Relaxed structures from a DFT study of an N dangling bond (backed by three Ga) near the interface of Al2O3 on Al0.25Ga0.75N(0001)

They can include metastable forms and reference structures, such as a clean host or a free molecule. Learned potentials proposed many of the starting structures, and made any amorphous part.

A reaction's end (Al71Ga56H6N75O79), relaxed in r2SCAN:
287
Lattice="11.4785 0 0 -0.4415 11.47 0 -0.3357 -0.4538 23.5157" pbc="T T T"
N 3.486 0.878 0.014
N 5.567 3.175 0.038
N 2.517 3.991 0.119
N 10.937 4.793 0.135
N 7.834 5.495 0.07
N 0.8 10.077 0.065
N 8.715 2.4 0.154
N 4.703 6.286 0.207
N 6.916 8.595 0.186
N 6.532 0.162 0.318
N 0.339 1.676 0.286
N 1.727 7.071 0.285
N 10.031 7.842 0.332
N 3.946 9.322 0.259
N 9.112 10.921 0.329
Al 5.168 1.455 0.729
Ga 2.178 2.173 0.739
Ga 7.337 3.719 0.689
Ga 10.457 3.007 0.783
Ga 4.312 4.459 0.768
Ga 1.214 5.247 0.814
Ga 9.556 6.001 0.822
Ga 6.532 6.764 0.783
Al 3.479 7.568 0.85
Ga 2.562 10.616 0.761
Ga 10.951 11.322 0.829
Al 8.279 0.718 0.882
Ga 0.347 8.342 0.86
Ga 8.658 9.094 0.903
Al 5.66 9.835 0.863
N 5.163 1.389 2.674
N 2.15 2.165 2.713
N 10.5 2.971 2.729
N 7.387 3.724 2.69
N 4.305 4.487 2.728
N 6.513 6.796 2.738
N 3.388 7.555 2.737
N 5.653 9.89 2.75
N 2.544 10.664 2.724
N 8.233 0.681 2.762
N 1.231 5.298 2.766
N 9.601 6.012 2.774
N 0.385 8.3 2.8
N 8.715 9.089 2.82
N 10.94 11.359 2.769
Al 6.495 0.181 3.342
Al 3.437 0.927 3.342
Ga 5.628 3.19 3.322
Ga 3.862 9.36 3.35
Ga 0.357 1.693 3.358
Ga 8.721 2.473 3.364
Ga 2.54 3.972 3.351
Ga 10.94 4.747 3.392
Ga 7.82 5.499 3.362
Ga 4.744 6.28 3.354
Al 1.675 7.039 3.38
Ga 10.059 7.805 3.388
Ga 6.943 8.576 3.409
Ga 0.803 10.107 3.405
Ga 9.153 10.888 3.401
N 6.515 0.176 5.243
N 3.4 0.891 5.258
N 0.307 1.718 5.318
N 8.775 2.473 5.322
N 5.638 3.211 5.281
N 2.538 3.973 5.303
N 10.921 4.704 5.35
N 7.804 5.541 5.316
N 4.79 6.311 5.312
N 1.659 7.031 5.278
N 10.028 7.836 5.338
N 3.834 9.383 5.301
N 0.822 10.121 5.35
N 6.983 8.558 5.359
N 9.164 10.835 5.353
Ga 8.278 0.677 5.931
Ga 5.17 1.426 5.904
Ga 2.093 2.187 5.947
Ga 7.408 3.73 5.922
Ga 4.315 4.503 5.893
Ga 9.599 6.023 5.925
Al 6.524 6.803 5.912
Ga 3.424 7.577 5.917
Ga 0.342 8.322 5.941
Al 8.728 9.083 5.935
Ga 5.627 9.865 5.916
Al 2.547 10.628 5.929
Ga 11.384 -0.086 5.963
Al 10.499 2.954 5.951
Ga 1.217 5.251 5.955
N 4.268 4.493 7.833
N 6.531 6.805 7.799
N 8.75 9.095 7.83
N 2.565 10.604 7.828
N -0.06 -0.054 7.922
N 8.283 0.703 7.888
N 5.158 1.443 7.854
N 2.056 2.224 7.925
N 10.496 2.901 7.862
N 7.437 3.697 7.875
N 1.249 5.222 7.931
N 9.614 6.009 7.866
N 3.43 7.621 7.87
N 0.345 8.312 7.889
N 5.582 9.873 7.864
Ga 5.626 3.233 8.441
Ga 4.756 6.296 8.415
Ga 6.96 8.616 8.442
Ga 6.5 0.19 8.503
Ga 3.394 0.919 8.511
Al 0.329 1.686 8.544
Al 8.747 2.445 8.467
Al 2.571 3.966 8.48
Ga 10.904 4.717 8.507
Ga 7.837 5.521 8.471
Ga 1.677 7.05 8.508
Ga 10.055 7.79 8.509
Al 3.854 9.376 8.472
Ga 0.805 10.092 8.537
Ga 9.192 10.882 8.502
N 4.766 6.277 10.334
N 8.777 2.463 10.351
N 5.604 3.269 10.377
N 2.654 3.977 10.39
N 7.811 5.535 10.419
N 6.936 8.696 10.376
N 3.854 9.413 10.368
N 9.213 10.883 10.448
N 6.46 0.204 10.464
N 3.368 0.887 10.481
N 0.303 1.68 10.494
N 10.875 4.695 10.479
N 1.693 7.028 10.481
N 10.06 7.758 10.455
N 0.849 10.043 10.502
Ga 7.406 3.713 10.917
Ga 1.235 5.198 10.887
Ga 5.124 1.511 11.028
Al 10.459 2.928 11.046
Al 4.383 4.561 10.985
Ga 6.502 6.863 10.959
Ga 3.494 7.597 10.973
Ga 8.746 9.106 11
Al 5.594 9.907 10.989
Ga 8.278 0.681 11.069
Ga 2.085 2.226 11.064
Ga 0.339 8.255 11.144
Al 2.552 10.597 11.111
Ga -0.061 -0.185 11.186
Ga 9.54 6.008 11.175
H 8.305 0.683 12.603
O 4.748 4.764 12.745
O 1.169 4.988 12.716
O 6.597 7.341 12.725
O 5.338 9.909 12.729
O 4.738 2.02 12.848
O 7.342 3.365 12.751
O 3.876 7.48 12.775
O 9.068 8.962 12.822
O 10.412 2.974 12.872
O 2.591 10.782 12.906
O 1.874 2.42 12.985
O 9.004 6.11 13.007
O 0.235 7.873 13.043
O -0.245 10.727 12.989
Al 5.694 3.386 13.622
Al 8.157 7.647 13.553
Al 8.768 2.854 13.748
Al 0.522 3.562 13.664
Al 5.322 8.295 13.693
Al 3.997 6.032 13.796
Al 0.842 6.372 13.779
Al 4.17 10.741 13.832
Al 10.575 9.188 13.948
Al 3.321 2.166 13.985
Al 1.145 11.15 14.183
O 8.699 1.287 14.626
O -0.362 5.35 14.588
O 2.414 6.164 14.644
O 6.968 8.565 14.75
O 5.556 0.401 14.816
O 4.145 3.541 14.835
Al 9.338 5.71 14.796
O 5.104 6.776 14.917
O 4.247 9.309 14.863
O 3.11 0.684 14.992
O 9.608 7.61 14.983
O 0.452 0.801 15.061
O 6.687 2.914 15.083
O 9.029 3.958 15.052
O 0.754 9.64 15.112
O 9.48 10.199 15.115
Al 10.178 0.45 15.258
Al 7.052 1.091 15.436
O 0.878 3.357 15.395
O 7.525 5.857 15.518
Al 8.006 9.551 15.837
Al 6.514 7.24 16.006
Al 7.494 4.144 16.171
Al -0.106 4.755 16.32
Al 4.521 0.755 16.354
Al 2.366 6.353 16.411
O 7.273 11.017 16.409
Al 0.57 1.932 16.553
Al 4.348 3.865 16.578
Al 4.039 9.033 16.553
O 2.532 8.098 16.72
O 10.323 1.289 16.782
O 9.749 5.71 16.811
O 0.74 6.173 16.847
Al 0.997 9.094 16.759
Al 9.653 7.493 16.907
O 6.155 1.346 17.039
O 7.988 8.178 16.975
O 3.817 2.269 17.123
O 5.926 4.426 17.219
O 5.319 7.951 17.22
O 3.262 5.111 17.285
O 10.809 8.802 17.298
O 3.965 10.662 17.299
O -0.194 3.425 17.533
O 8.482 3.72 17.654
Al 7.168 0.296 17.932
Al 9.605 2.404 17.933
O 1.531 1.307 17.987
O 1.576 9.783 18.343
Al 9.064 5.269 18.541
O 8.489 1.123 18.642
Al 3.254 2.226 18.8
O 9.72 7.157 18.86
Al 5.075 7.581 18.939
Al 5.884 4.546 19.041
Al 10.286 9.223 18.98
Al 1.553 -0.116 19.082
O 5.915 10.708 19.09
O 2.096 3.588 19.201
Al 2.925 5.216 19.238
O 8.692 10.041 19.2
Al 4.104 10.564 19.216
O -0.615 10.944 19.213
Al 0.259 3.424 19.32
O 4.647 5.919 19.293
O 1.677 6.552 19.341
O 3.749 8.728 19.262
O 3.42 0.52 19.468
O 10.534 2.114 19.465
O 4.779 3.192 19.524
O 10.622 4.881 19.452
Al 1.958 8.35 19.526
Al 9.851 0.418 19.557
O 7.519 5.131 19.566
Al -0.194 6.586 19.688
Al 7.123 9.603 19.717
O 6.502 8.014 19.801
O 0.132 8.432 19.957
O 1.251 10.973 20.984
H 0.217 1.636 21.213
O 6.703 1.996 21.217
O 0.545 3.659 21.197
O 3.051 5.035 21.167
O 4.015 10.506 21.198
O 9.278 0.534 21.284
H 0.561 0.98 21.262
O 3.384 2.192 21.423
Al 5.211 2.852 21.406
O 5.786 4.672 21.421
O 2.067 8.491 21.361
Al 3.214 0.35 21.546
O 8.927 3.775 21.474
Al 7.578 5.046 21.507
O 10.796 6.302 21.455
O 7.243 9.672 21.491
O 8.006 6.839 21.606
O 4.832 7.546 21.597
O 10.02 9.191 21.619
Al 0.496 9.444 21.632
Al 10.57 4.497 21.748
Al 8.321 2.041 21.772
Al 2.231 3.565 21.75
Al 6.621 7.994 21.753
Al 4.466 5.807 21.856
Al 3.674 8.899 21.908
Al 9.608 7.465 22.021
Al 8.751 10.399 22.023
H 6.224 -0.313 22.808
H -0.016 1.205 22.784
H 1.365 6.642 22.779

A reaction's end (Al71Ga56H6N75O79), relaxed in r2SCAN:
287
Lattice="11.4785 0 0 -0.4415 11.47 0 -0.3357 -0.4538 23.5157" pbc="T T T"
N 3.486 0.878 0.013
N 5.567 3.174 0.038
N 2.517 3.991 0.118
N 10.937 4.793 0.134
N 7.834 5.494 0.07
N 0.799 10.076 0.064
N 8.715 2.399 0.154
N 4.703 6.286 0.206
N 6.915 8.594 0.186
N 6.531 0.162 0.318
N 0.339 1.676 0.286
N 1.727 7.071 0.284
N 10.03 7.841 0.332
N 3.945 9.321 0.258
N 9.111 10.921 0.328
Al 5.168 1.455 0.728
Ga 2.178 2.173 0.738
Ga 7.337 3.719 0.689
Ga 10.457 3.007 0.782
Ga 4.312 4.459 0.767
Ga 1.214 5.246 0.814
Ga 9.555 6.001 0.822
Ga 6.531 6.763 0.782
Al 3.478 7.568 0.849
Ga 2.561 10.615 0.761
Ga 10.951 11.321 0.829
Al 8.279 0.718 0.882
Ga 0.347 8.342 0.859
Ga 8.658 9.094 0.903
Al 5.66 9.834 0.863
N 5.163 1.389 2.673
N 2.149 2.165 2.713
N 10.5 2.97 2.729
N 7.387 3.723 2.69
N 4.305 4.486 2.728
N 6.513 6.796 2.738
N 3.388 7.555 2.737
N 5.652 9.889 2.749
N 2.543 10.664 2.724
N 8.233 0.68 2.762
N 1.23 5.298 2.765
N 9.601 6.012 2.773
N 0.385 8.299 2.799
N 8.715 9.089 2.82
N 10.94 11.359 2.769
Al 6.495 0.181 3.342
Al 3.436 0.926 3.342
Ga 5.628 3.19 3.321
Ga 3.861 9.36 3.349
Ga 0.357 1.693 3.358
Ga 8.72 2.472 3.364
Ga 2.54 3.971 3.351
Ga 10.94 4.746 3.391
Ga 7.82 5.498 3.362
Ga 4.743 6.279 3.354
Al 1.674 7.039 3.38
Ga 10.059 7.805 3.388
Ga 6.942 8.576 3.408
Ga 0.803 10.107 3.405
Ga 9.153 10.887 3.401
N 6.515 0.175 5.242
N 3.4 0.891 5.258
N 0.306 1.718 5.318
N 8.775 2.472 5.321
N 5.638 3.21 5.281
N 2.537 3.973 5.303
N 10.921 4.703 5.349
N 7.803 5.54 5.316
N 4.789 6.31 5.312
N 1.659 7.031 5.278
N 10.028 7.835 5.338
N 3.833 9.383 5.301
N 0.821 10.121 5.35
N 6.983 8.558 5.359
N 9.164 10.835 5.352
Ga 8.278 0.677 5.93
Ga 5.17 1.426 5.904
Ga 2.092 2.186 5.947
Ga 7.408 3.73 5.921
Ga 4.314 4.503 5.892
Ga 9.598 6.023 5.924
Al 6.524 6.802 5.911
Ga 3.423 7.577 5.917
Ga 0.341 8.322 5.941
Al 8.728 9.082 5.935
Ga 5.627 9.864 5.915
Al 2.546 10.627 5.928
Ga 11.383 -0.086 5.963
Al 10.498 2.954 5.951
Ga 1.217 5.251 5.955
N 4.268 4.492 7.833
N 6.53 6.804 7.799
N 8.75 9.095 7.83
N 2.564 10.603 7.828
N -0.061 -0.054 7.921
N 8.282 0.703 7.888
N 5.158 1.443 7.854
N 2.055 2.224 7.925
N 10.495 2.901 7.862
N 7.436 3.697 7.875
N 1.249 5.222 7.93
N 9.614 6.009 7.866
N 3.43 7.62 7.869
N 0.344 8.312 7.889
N 5.582 9.873 7.863
Ga 5.626 3.233 8.441
Ga 4.755 6.296 8.415
Ga 6.959 8.615 8.442
Ga 6.499 0.189 8.503
Ga 3.393 0.918 8.511
Al 0.328 1.685 8.543
Al 8.746 2.445 8.466
Al 2.571 3.966 8.48
Ga 10.903 4.716 8.507
Ga 7.837 5.521 8.47
Ga 1.677 7.05 8.508
Ga 10.054 7.79 8.508
Al 3.854 9.375 8.472
Ga 0.805 10.092 8.537
Ga 9.191 10.882 8.502
N 4.766 6.277 10.334
N 8.776 2.463 10.351
N 5.603 3.268 10.377
N 2.654 3.977 10.389
N 7.811 5.534 10.419
N 6.936 8.696 10.376
N 3.854 9.413 10.367
N 9.212 10.883 10.448
N 6.46 0.203 10.464
N 3.367 0.887 10.481
N 0.302 1.68 10.493
N 10.874 4.694 10.479
N 1.692 7.027 10.481
N 10.06 7.757 10.455
N 0.848 10.043 10.502
Ga 7.405 3.713 10.917
Ga 1.235 5.198 10.887
Ga 5.123 1.511 11.028
Al 10.458 2.928 11.046
Al 4.383 4.56 10.984
Ga 6.501 6.862 10.959
Ga 3.493 7.597 10.972
Ga 8.745 9.106 11
Al 5.594 9.906 10.989
Ga 8.277 0.681 11.069
Ga 2.084 2.226 11.064
Ga 0.338 8.255 11.143
Al 2.552 10.596 11.111
Ga -0.062 -0.185 11.185
Ga 9.539 6.008 11.175
H 8.304 0.682 12.603
O 4.748 4.764 12.744
O 1.169 4.988 12.716
O 6.597 7.341 12.725
O 5.337 9.909 12.729
O 4.737 2.02 12.848
O 7.341 3.365 12.751
O 3.875 7.48 12.775
O 9.067 8.962 12.821
O 10.412 2.974 12.871
O 2.591 10.781 12.906
O 1.874 2.419 12.984
O 9.003 6.11 13.007
O 0.235 7.872 13.043
O -0.245 10.726 12.989
Al 5.694 3.386 13.622
Al 8.156 7.647 13.553
Al 8.768 2.854 13.748
Al 0.521 3.562 13.664
Al 5.322 8.295 13.693
Al 3.996 6.032 13.796
Al 0.842 6.372 13.779
Al 4.169 10.741 13.832
Al 10.575 9.188 13.947
Al 3.321 2.165 13.985
Al 1.145 11.15 14.182
O 8.699 1.287 14.626
O -0.363 5.35 14.587
O 2.413 6.163 14.644
O 6.967 8.565 14.749
O 5.556 0.401 14.816
O 4.145 3.541 14.835
Al 9.337 5.71 14.796
O 5.103 6.776 14.917
O 4.247 9.309 14.863
O 3.11 0.683 14.991
O 9.607 7.609 14.982
O 0.452 0.801 15.06
O 6.686 2.914 15.083
O 9.029 3.957 15.052
O 0.754 9.64 15.111
O 9.48 10.198 15.114
Al 10.178 0.45 15.258
Al 7.052 1.091 15.436
O 0.877 3.357 15.394
O 7.525 5.857 15.518
Al 8.005 9.551 15.837
Al 6.513 7.24 16.006
Al 7.494 4.144 16.171
Al -0.106 4.755 16.319
Al 4.521 0.755 16.354
Al 2.366 6.353 16.411
O 7.273 11.017 16.408
Al 0.569 1.932 16.552
Al 4.347 3.864 16.577
Al 4.039 9.033 16.552
O 2.532 8.097 16.72
O 10.323 1.289 16.781
O 9.749 5.71 16.811
O 0.739 6.173 16.847
Al 0.997 9.094 16.759
Al 9.652 7.493 16.906
O 6.155 1.346 17.039
O 7.987 8.178 16.975
O 3.817 2.268 17.123
O 5.926 4.426 17.219
O 5.319 7.951 17.219
O 3.261 5.11 17.284
O 10.809 8.802 17.297
O 3.964 10.661 17.298
O -0.194 3.425 17.533
O 8.482 3.719 17.653
Al 7.167 0.295 17.932
Al 9.604 2.404 17.932
O 1.531 1.307 17.987
O 1.575 9.783 18.343
Al 9.064 5.268 18.54
O 8.489 1.123 18.641
Al 3.254 2.226 18.799
O 9.719 7.157 18.86
Al 5.075 7.58 18.939
Al 5.883 4.545 19.04
Al 10.285 9.223 18.98
Al 1.553 -0.116 19.082
O 5.914 10.708 19.089
O 2.096 3.588 19.201
Al 2.924 5.216 19.238
O 8.691 10.04 19.199
Al 4.104 10.563 19.215
O -0.616 10.944 19.212
Al 0.258 3.423 19.319
O 4.647 5.919 19.292
O 1.677 6.551 19.34
O 3.748 8.727 19.262
O 3.42 0.52 19.468
O 10.534 2.114 19.465
O 4.778 3.192 19.523
O 10.622 4.881 19.451
Al 1.957 8.35 19.525
Al 9.851 0.417 19.557
O 7.518 5.131 19.566
Al -0.194 6.586 19.687
Al 7.123 9.603 19.716
O 6.501 8.013 19.8
O 0.132 8.432 19.956
O 1.251 10.973 20.983
H 0.215 1.635 21.213
O 6.702 1.996 21.216
O 0.544 3.658 21.196
O 3.051 5.034 21.166
O 4.014 10.505 21.197
O 9.278 0.534 21.283
H 0.558 0.979 21.262
O 3.383 2.192 21.422
Al 5.211 2.851 21.406
O 5.786 4.672 21.42
O 2.066 8.491 21.361
Al 3.213 0.349 21.546
O 8.927 3.774 21.474
Al 7.577 5.046 21.506
O 10.795 6.301 21.454
O 7.243 9.672 21.49
O 8.006 6.838 21.606
O 4.832 7.546 21.596
O 10.019 9.19 21.618
Al 0.495 9.444 21.631
Al 2.231 3.564 21.749
Al 10.569 4.496 21.748
Al 8.32 2.041 21.771
Al 6.621 7.994 21.753
Al 4.466 5.807 21.856
Al 3.673 8.899 21.907
Al 9.608 7.464 22.021
Al 8.751 10.399 22.022
H 6.224 -0.314 22.808
H -0.017 1.205 22.783
H 1.364 6.641 22.779

A reaction's end (Al71Ga56H6N75O79), relaxed in r2SCAN:
287
Lattice="11.4785 0 0 -0.4415 11.47 0 -0.3357 -0.4538 23.5157" pbc="T T T"
N 3.49 0.879 0.011
N 5.571 3.176 0.035
N 2.521 3.993 0.116
N 10.941 4.794 0.132
N 7.838 5.496 0.067
N 0.804 10.078 0.062
N 8.719 2.401 0.151
N 4.707 6.287 0.204
N 6.92 8.596 0.183
N 6.536 0.163 0.315
N 0.343 1.678 0.284
N 1.731 7.072 0.282
N 10.035 7.843 0.329
N 3.95 9.323 0.256
N 9.116 10.922 0.326
Al 5.172 1.456 0.726
Ga 2.183 2.174 0.736
Ga 7.341 3.72 0.686
Ga 10.461 3.008 0.78
Ga 4.316 4.46 0.765
Ga 1.218 5.247 0.811
Ga 9.56 6.003 0.819
Ga 6.535 6.765 0.779
Al 3.482 7.569 0.847
Ga 2.566 10.616 0.758
Ga 10.955 11.322 0.827
Al 8.283 0.719 0.879
Ga 0.351 8.343 0.857
Ga 8.662 9.095 0.901
Al 5.664 9.836 0.86
N 5.167 1.39 2.671
N 2.154 2.166 2.71
N 10.504 2.972 2.727
N 7.391 3.724 2.687
N 4.309 4.488 2.725
N 6.517 6.797 2.735
N 3.392 7.556 2.734
N 5.657 9.891 2.747
N 2.548 10.665 2.721
N 8.237 0.682 2.759
N 1.235 5.299 2.763
N 9.605 6.013 2.771
N 0.389 8.301 2.797
N 8.719 9.09 2.817
N 10.944 11.36 2.766
Al 6.499 0.182 3.339
Al 3.441 0.928 3.339
Ga 5.632 3.191 3.319
Ga 2.544 3.973 3.348
Ga 3.866 9.361 3.347
Ga 0.361 1.694 3.355
Ga 8.725 2.474 3.361
Ga 10.944 4.748 3.389
Ga 7.824 5.5 3.359
Ga 4.747 6.28 3.351
Al 1.679 7.04 3.377
Ga 10.063 7.806 3.385
Ga 6.947 8.577 3.405
Ga 0.807 10.108 3.402
Ga 9.157 10.889 3.399
N 6.519 0.177 5.24
N 3.404 0.892 5.255
N 0.311 1.719 5.315
N 8.78 2.474 5.318
N 5.642 3.211 5.278
N 2.542 3.974 5.3
N 10.925 4.705 5.347
N 7.808 5.542 5.313
N 4.793 6.312 5.309
N 1.663 7.032 5.275
N 10.032 7.837 5.335
N 3.838 9.384 5.298
N 0.825 10.122 5.347
N 9.168 10.836 5.349
N 6.987 8.559 5.356
Ga 8.282 0.678 5.927
Ga 5.174 1.427 5.901
Ga 2.097 2.188 5.944
Al 10.503 2.955 5.948
Ga 7.412 3.731 5.918
Ga 4.319 4.504 5.889
Ga 9.603 6.024 5.921
Al 6.528 6.804 5.909
Ga 3.428 7.578 5.914
Ga 0.346 8.323 5.938
Al 8.732 9.084 5.932
Ga 5.631 9.866 5.913
Al 2.551 10.629 5.926
Ga 11.388 -0.085 5.96
Ga 1.221 5.252 5.952
N 4.272 4.494 7.83
N 6.535 6.806 7.796
N 8.754 9.096 7.827
N 2.569 10.605 7.825
N -0.056 -0.053 7.919
N 8.287 0.704 7.885
N 5.162 1.444 7.851
N 2.06 2.225 7.922
N 10.5 2.902 7.859
N 7.441 3.698 7.872
N 1.253 5.223 7.928
N 9.618 6.011 7.863
N 3.434 7.622 7.866
N 0.349 8.313 7.886
N 5.586 9.874 7.86
Ga 5.63 3.234 8.438
Ga 4.76 6.298 8.412
Ga 6.964 8.617 8.439
Ga 6.504 0.191 8.5
Ga 3.398 0.92 8.508
Al 0.333 1.687 8.541
Al 8.751 2.446 8.463
Al 2.575 3.967 8.476
Ga 10.908 4.718 8.504
Ga 7.841 5.522 8.467
Ga 1.681 7.051 8.505
Ga 10.059 7.791 8.506
Al 3.858 9.377 8.469
Ga 0.809 10.093 8.534
Ga 9.196 10.883 8.499
N 8.781 2.464 10.348
N 4.77 6.278 10.331
N 5.608 3.27 10.374
N 2.658 3.978 10.386
N 7.815 5.536 10.416
N 6.941 8.697 10.373
N 3.858 9.414 10.364
N 9.217 10.884 10.445
N 6.464 0.205 10.46
N 3.372 0.888 10.478
N 0.307 1.681 10.49
N 10.879 4.696 10.476
N 1.697 7.029 10.478
N 10.064 7.759 10.452
N 0.853 10.044 10.499
Ga 7.41 3.714 10.914
Ga 1.239 5.199 10.883
Ga 5.128 1.512 11.025
Al 10.463 2.929 11.043
Al 4.387 4.561 10.981
Ga 6.506 6.864 10.956
Ga 3.498 7.598 10.969
Ga 8.75 9.108 10.997
Al 5.598 9.908 10.986
Ga 8.282 0.682 11.066
Ga 2.089 2.227 11.06
Ga 0.343 8.256 11.14
Al 2.556 10.598 11.108
Ga -0.057 -0.184 11.182
Ga 9.543 6.009 11.172
H 8.308 0.683 12.6
O 7.346 3.366 12.748
O 4.753 4.765 12.742
O 1.173 4.989 12.713
O 6.602 7.342 12.722
O 5.342 9.91 12.725
O 4.742 2.021 12.845
O 3.88 7.482 12.772
O 9.072 8.963 12.818
O 10.416 2.975 12.868
O 2.596 10.783 12.903
O 1.879 2.421 12.981
O 9.008 6.111 13.004
O 0.24 7.874 13.04
O -0.241 10.728 12.986
Al 8.161 7.649 13.549
Al 5.698 3.387 13.619
Al 8.772 2.856 13.745
Al 0.526 3.563 13.661
Al 5.327 8.296 13.69
Al 4.001 6.034 13.793
Al 0.847 6.373 13.776
Al 4.174 10.742 13.828
Al 10.579 9.189 13.944
Al 3.325 2.167 13.981
Al 1.15 11.151 14.179
O 8.703 1.288 14.623
O -0.358 5.351 14.584
O 2.418 6.165 14.64
O 6.972 8.567 14.746
O 5.561 0.402 14.813
O 4.15 3.542 14.832
Al 9.342 5.711 14.793
O 5.108 6.777 14.914
O 4.252 9.31 14.86
O 3.114 0.685 14.988
O 9.033 3.959 15.049
O 9.612 7.611 14.979
O 0.457 0.803 15.057
O 6.691 2.916 15.08
O 0.758 9.641 15.108
O 9.485 10.2 15.112
Al 10.183 0.452 15.255
Al 7.057 1.092 15.433
O 0.882 3.359 15.391
O 7.529 5.858 15.515
Al 8.01 9.552 15.834
Al 6.518 7.241 16.003
Al 7.498 4.146 16.168
Al -0.102 4.757 16.316
Al 4.526 0.756 16.351
Al 2.371 6.354 16.408
O 7.277 11.019 16.405
Al 0.574 1.933 16.549
Al 4.043 9.034 16.549
Al 4.352 3.866 16.575
O 2.537 8.099 16.717
O 10.327 1.29 16.778
O 9.754 5.712 16.808
O 0.744 6.175 16.843
Al 1.001 9.095 16.756
Al 9.657 7.495 16.903
O 6.16 1.347 17.036
O 7.992 8.18 16.972
O 3.821 2.27 17.12
O 5.93 4.427 17.216
O 5.323 7.953 17.216
O 3.266 5.112 17.281
O 10.814 8.803 17.294
O 3.969 10.663 17.295
O -0.189 3.426 17.53
O 8.487 3.721 17.65
Al 7.172 0.297 17.929
Al 9.609 2.405 17.929
O 1.536 1.308 17.984
O 1.58 9.784 18.34
Al 9.068 5.27 18.537
O 8.494 1.124 18.638
Al 3.258 2.227 18.797
O 9.724 7.159 18.857
Al 5.079 7.582 18.936
Al 5.888 4.547 19.038
Al 10.29 9.224 18.977
Al 1.557 -0.115 19.079
O 5.919 10.709 19.087
O 2.1 3.589 19.198
Al 2.929 5.218 19.235
O 8.696 10.042 19.197
Al 4.108 10.565 19.213
O -0.611 10.946 19.209
Al 0.263 3.425 19.316
O 4.651 5.921 19.289
O 1.681 6.553 19.337
O 3.753 8.729 19.259
O 10.626 4.883 19.449
O 3.425 0.521 19.465
O 10.538 2.116 19.462
O 4.783 3.193 19.52
Al 1.962 8.351 19.523
Al 9.855 0.419 19.554
O 7.523 5.133 19.563
Al -0.19 6.587 19.685
Al 7.127 9.604 19.714
O 6.506 8.015 19.798
O 0.136 8.433 19.954
O 1.256 10.973 20.98
H 0.225 1.641 21.211
O 6.707 1.997 21.213
O 0.549 3.661 21.193
O 3.056 5.036 21.164
O 4.019 10.506 21.195
O 9.282 0.535 21.28
H 0.566 0.983 21.259
O 3.388 2.193 21.42
Al 5.215 2.853 21.403
O 5.79 4.673 21.417
O 2.071 8.491 21.358
Al 3.218 0.35 21.543
O 8.931 3.776 21.472
Al 7.582 5.048 21.504
O 10.8 6.303 21.452
O 7.248 9.673 21.488
O 8.01 6.84 21.603
O 4.837 7.547 21.594
O 10.024 9.192 21.616
Al 0.5 9.445 21.628
Al 2.235 3.566 21.747
Al 10.574 4.498 21.745
Al 8.324 2.042 21.768
Al 6.625 7.995 21.75
Al 4.47 5.808 21.853
Al 3.678 8.9 21.905
Al 9.612 7.466 22.018
Al 8.755 10.4 22.02
H 6.228 -0.312 22.805
H -0.013 1.206 22.782
H 1.369 6.643 22.776
